Relaxed surfaces of Sc4PbS3 (I4/mmm)

Miller indices refer to the conventional cell with roughly a = 5.4 Å, c = 10.9 Å. A slab's termination, or an adsorbate's site, needn't be the most stable one. Unless it was free, the lattice is the bulk crystal's, which may come from another functional.

A (001) slab (3 Pb, 9 S and 12 Sc atoms), relaxed in r2SCAN+rVV10 with the first 8 atoms held:
24
Lattice="5.4317 0 0 0 5.4317 0 0 0 28.486" pbc="T T F"
Sc 2.716 2.716 12.83
S 2.716 0 12.966
S 0 2.716 12.966
Sc 0 0 13.102
S 0 0 15.656
Sc 2.716 0 15.656
Sc 0 2.716 15.656
Pb 2.716 2.716 15.656
S 2.716 0 7.489
S 0 2.716 7.489
Sc 0 0 7.584
Sc 2.716 2.716 7.832
Pb 0 0 10.306
Sc 2.716 0 10.256
Sc 0 2.716 10.256
S 2.716 2.716 10.294
Sc 0 0 18.306
S 2.716 0 18.3
S 0 2.716 18.3
Sc 2.716 2.716 18.442
Sc 2.716 0 20.835
Sc 0 2.716 20.835
S 2.716 2.716 20.939
Pb 0 0 21.617

A (301) slab (12 Pb, 36 S and 48 Sc atoms), relaxed in r2SCAN+rVV10:
96
Lattice="5.4317 0 0 0 32.7341 0 0 0 25.6127" pbc="T T F"
S 2.716 0.735 7.376
Sc 0 0.938 7.538
Pb 2.716 6.013 7.651
Pb 0 22.388 7.69
S 2.716 19.665 7.947
S 0 3.307 7.969
Sc 2.716 3.166 8.134
Sc 0 19.609 8.128
Sc 0 5.884 8.541
Sc 2.716 22.201 8.521
S 0 8.523 8.909
S 2.716 24.877 8.912
Sc 2.716 8.494 9.111
Sc 0 24.879 9.121
S 2.716 11.073 9.292
S 0 27.426 9.268
Sc 0 11.046 9.434
Sc 2.716 27.414 9.428
Pb 2.716 16.337 9.476
S 0 13.598 9.847
S 2.716 29.992 9.819
Sc 2.716 13.537 10.048
Sc 2.716 32.692 10.038
Sc 0 29.802 10.128
Pb 0 32.632 10.069
Sc 0 16.173 10.338
S 0 19.027 10.542
Sc 2.716 19.067 10.465
S 2.716 2.676 10.581
Sc 0 2.786 10.575
Sc 2.716 5.394 10.752
Sc 0 21.767 10.769
S 0 5.324 10.999
S 2.716 21.673 10.989
Sc 0 7.823 11.482
S 2.716 7.964 11.549
Sc 2.716 24.204 11.488
S 0 24.327 11.549
Sc 0 26.958 12.035
Pb 0 10.582 12.106
Sc 2.716 10.618 12.054
Pb 2.716 26.968 12.103
S 2.716 13.262 12.522
Sc 0 13.388 12.499
Sc 2.716 29.766 12.529
Sc 2.716 15.937 12.648
S 0 29.631 12.596
S 2.716 32.298 12.73
S 0 15.902 12.883
S 2.716 18.569 13.017
Sc 0 32.263 12.964
Sc 2.716 2.077 13.114
S 0 2.204 13.091
Sc 0 18.434 13.084
Pb 2.716 4.884 13.506
Pb 0 21.232 13.51
Sc 0 4.848 13.559
Sc 2.716 21.242 13.578
S 0 7.502 14.064
Sc 2.716 7.643 14.131
S 2.716 23.873 14.063
Sc 0 23.995 14.124
S 2.716 10.141 14.613
S 0 26.527 14.624
Sc 2.716 26.433 14.844
Sc 0 10.071 14.861
Sc 2.716 12.68 15.038
S 0 12.789 15.032
Sc 0 29.132 15.148
S 2.716 29.173 15.071
Sc 2.716 32.027 15.275
Pb 2.716 15.568 15.544
Sc 2.716 18.398 15.485
Sc 0 1.928 15.565
Sc 0 15.508 15.574
S 2.716 1.868 15.766
S 0 18.208 15.794
Pb 0 31.863 16.137
Sc 2.716 4.42 16.179
Sc 0 20.786 16.185
S 0 4.393 16.321
S 2.716 20.774 16.345
Sc 0 6.972 16.502
Sc 2.716 23.321 16.491
S 2.716 6.943 16.704
S 0 23.323 16.701
Sc 2.716 9.582 17.072
Sc 0 25.999 17.092
Sc 0 12.3 17.479
Sc 2.716 28.591 17.485
S 2.716 12.159 17.643
S 0 28.535 17.666
Pb 2.716 25.812 17.923
Pb 0 9.453 17.962
Sc 2.716 14.528 18.074
S 0 14.731 18.237

A (301) slab (12 Pb, 36 S and 48 Sc atoms), relaxed in r2SCAN+rVV10:
96
Lattice="5.4317 0 0 0 32.7341 0 0 0 25.6127" pbc="T T F"
Pb 0 32.709 6.951
Sc 2.716 0.383 7.685
S 2.716 2.835 8.043
S 0 19.159 7.951
Sc 0 2.701 8.259
Sc 2.716 19.309 8.288
S 0 5.328 8.383
S 2.716 21.761 8.388
Sc 2.716 5.361 8.527
Sc 0 21.702 8.514
Pb 0 10.7 8.568
Pb 2.716 27.079 8.59
S 2.716 7.917 8.878
S 0 24.281 8.896
Sc 0 7.839 9.067
Sc 2.716 24.227 9.076
Sc 2.716 10.583 9.405
Sc 0 26.952 9.415
S 2.716 13.286 9.748
S 0 29.572 9.808
Sc 0 13.262 9.938
Sc 2.716 29.649 9.899
Sc 0 32.205 9.861
S 0 15.836 10.119
S 2.716 32.25 10.107
Sc 2.716 15.845 10.224
Sc 0 18.389 10.507
S 2.716 18.491 10.623
Sc 2.716 2.052 10.657
S 0 2.177 10.688
Sc 0 4.854 11.118
Sc 2.716 21.178 11.097
Pb 2.716 4.835 11.19
Pb 0 21.168 11.181
S 0 7.512 11.539
Sc 2.716 7.645 11.533
S 2.716 23.876 11.541
Sc 0 23.993 11.538
Sc 0 10.216 11.663
Sc 2.716 26.585 11.677
S 2.716 10.165 11.899
S 0 26.527 11.906
Sc 2.716 12.676 12.339
S 0 12.798 12.387
Sc 0 29.037 12.399
S 2.716 29.177 12.403
Pb 0 31.854 12.675
Sc 2.716 31.866 12.76
Sc 0 15.433 12.853
Pb 2.716 15.445 12.937
S 2.716 1.767 13.226
S 0 18.121 13.21
Sc 2.716 18.261 13.214
Sc 0 1.888 13.274
S 0 4.399 13.714
S 2.716 20.772 13.707
Sc 2.716 4.348 13.95
Sc 0 20.714 13.936
Sc 0 6.92 14.079
S 2.716 7.053 14.074
Sc 2.716 23.305 14.074
S 0 23.423 14.072
Pb 0 9.729 14.423
Pb 2.716 26.131 14.432
Sc 2.716 9.71 14.494
Sc 0 26.121 14.516
S 2.716 12.387 14.925
Sc 0 12.513 14.955
S 0 28.807 14.99
Sc 2.716 28.91 15.106
Sc 0 31.453 15.389
S 0 15.049 15.506
S 2.716 31.463 15.494
Sc 2.716 1.303 15.674
Sc 0 17.65 15.714
Sc 2.716 15.093 15.752
S 2.716 17.726 15.805
S 0 1.279 15.865
Sc 0 3.981 16.207
Sc 2.716 20.347 16.198
Sc 2.716 6.726 16.546
Sc 0 23.071 16.537
S 0 6.648 16.734
S 2.716 23.017 16.717
Pb 2.716 3.865 17.044
Pb 0 20.219 17.023
Sc 0 9.203 17.085
Sc 2.716 25.597 17.098
S 2.716 9.236 17.23
S 0 25.537 17.225
Sc 0 27.989 17.325
Sc 2.716 11.863 17.354
S 0 11.73 17.569
S 2.716 28.14 17.661
Sc 0 14.181 17.927
Pb 2.716 14.59 18.662

A (301) slab (6 Pb, 18 S and 24 Sc atoms), relaxed in r2SCAN+rVV10 with the first 20 atoms held:
48
Lattice="5.4317 0 0 -2.7158 16.3671 0 0 0 25.1889" pbc="T T F"
S 2.716 2.653 10.575
Sc 0 2.787 10.597
S 0 5.305 11.021
Sc 2.716 5.305 11.021
Sc 0 7.824 11.445
S 2.716 7.958 11.467
Pb 0 10.611 11.914
Sc 2.716 10.611 11.914
S 2.716 13.264 12.36
Sc 0 13.398 12.383
S 0 15.916 12.806
Sc 2.716 15.916 12.806
Sc 2.716 2.068 13.23
S 0 2.202 13.253
Sc 0 4.855 13.699
Pb 2.716 4.855 13.699
S 0 7.508 14.145
Sc 2.716 7.642 14.168
Sc 0 10.16 14.592
S 2.716 10.16 14.592
S 2.716 0.757 7.32
Sc 0 0.961 7.464
Pb 2.716 5.963 7.713
S 0 3.305 7.999
Sc 2.716 3.151 8.137
Sc 0 5.86 8.558
S 0 8.477 8.869
Sc 2.716 8.487 9.043
S 2.716 11.048 9.117
Sc 0 11.052 9.253
S 0 13.643 9.667
Sc 2.716 13.453 9.921
Pb 2.716 16.293 9.976
Sc 0 16.33 10.08
S 0 12.822 14.916
Sc 2.716 12.761 14.966
Sc 0 15.612 15.296
Sc 0 1.912 15.705
S 2.716 1.835 15.876
Pb 2.716 15.446 16.082
Sc 2.716 4.408 16.356
S 0 4.39 16.473
Sc 0 6.978 16.565
S 2.716 6.992 16.755
Sc 2.716 9.707 17.058
Sc 0 12.324 17.344
S 2.716 12.229 17.526
Pb 0 9.55 17.805

A (105) slab (12 Pb, 36 S and 48 Sc atoms), relaxed in r2SCAN+rVV10:
96
Lattice="5.4317 0 0 0 29.2122 0 0 0 26.9043" pbc="T T F"
S 2.716 2.481 7.431
Sc 0 2.51 7.631
Pb 0 28.97 7.743
S 0 8.143 7.913
S 2.716 22.581 7.944
Sc 2.716 8.039 8.06
Pb 2.716 15.07 8.107
Sc 0 22.451 8.087
Sc 2.716 0.02 8.56
Sc 0 14.499 8.877
S 2.716 5.859 9.045
S 0 20.264 9.093
Sc 0 5.984 9.27
Sc 2.716 20.48 9.391
S 2.716 26.687 9.437
S 0 12.107 9.522
Sc 0 26.865 9.567
Sc 2.716 12.498 9.661
Sc 2.716 3.373 9.779
S 0 3.447 9.939
Sc 0 17.849 10.003
Pb 2.716 9.739 10.202
S 2.716 18.061 10.159
Pb 0 24.17 10.208
Sc 0 9.545 10.428
Sc 2.716 24.091 10.407
S 2.716 0.934 10.91
Sc 0 0.993 10.871
Sc 2.716 15.657 11.126
S 0 15.534 11.181
S 0 7.076 11.506
Sc 2.716 7.188 11.488
S 2.716 21.641 11.584
Sc 0 21.701 11.579
Sc 2.716 27.58 11.813
S 0 27.679 11.911
Sc 0 12.973 11.952
S 2.716 13.105 12.088
Pb 2.716 4.557 12.342
Sc 0 4.438 12.371
Pb 0 19.106 12.493
Sc 2.716 19.088 12.611
S 0 10.495 12.928
S 2.716 25.115 12.874
Sc 2.716 10.557 13.019
Sc 0 25.135 12.985
S 0 1.965 13.332
Sc 2.716 1.985 13.318
Sc 0 16.584 13.586
S 2.716 16.605 13.572
Sc 0 8.013 13.885
Sc 2.716 22.647 13.919
S 2.716 8.075 13.976
S 0 22.667 14.03
Sc 0 28.694 14.293
Pb 2.716 28.676 14.411
Sc 2.716 14.132 14.534
Pb 0 14.012 14.562
S 0 5.464 14.817
Sc 2.716 5.597 14.952
S 2.716 20.103 14.993
Sc 0 20.201 15.092
S 0 26.141 15.32
Sc 2.716 26.081 15.325
Sc 0 11.381 15.416
S 2.716 11.494 15.398
S 2.716 3.036 15.723
Sc 0 2.912 15.778
S 0 17.635 15.995
Sc 2.716 17.576 16.033
Sc 2.716 9.024 16.476
Sc 0 23.691 16.497
S 0 0.508 16.746
Pb 0 8.83 16.702
Pb 2.716 23.612 16.696
Sc 2.716 0.72 16.901
S 2.716 15.123 16.965
Sc 0 15.197 17.126
Sc 0 6.071 17.243
Sc 2.716 20.917 17.337
S 2.716 6.463 17.383
S 0 21.095 17.467
Sc 0 27.301 17.513
Sc 2.716 12.585 17.634
S 2.716 27.518 17.811
S 0 12.71 17.86
Sc 2.716 4.07 18.027
Sc 0 18.549 18.345
Pb 0 3.5 18.798
Sc 0 10.531 18.845
Sc 2.716 25.331 18.817
S 2.716 10.427 18.991
S 0 25.201 18.96
Pb 2.716 18.812 19.162
Sc 2.716 16.06 19.273
S 0 16.088 19.473
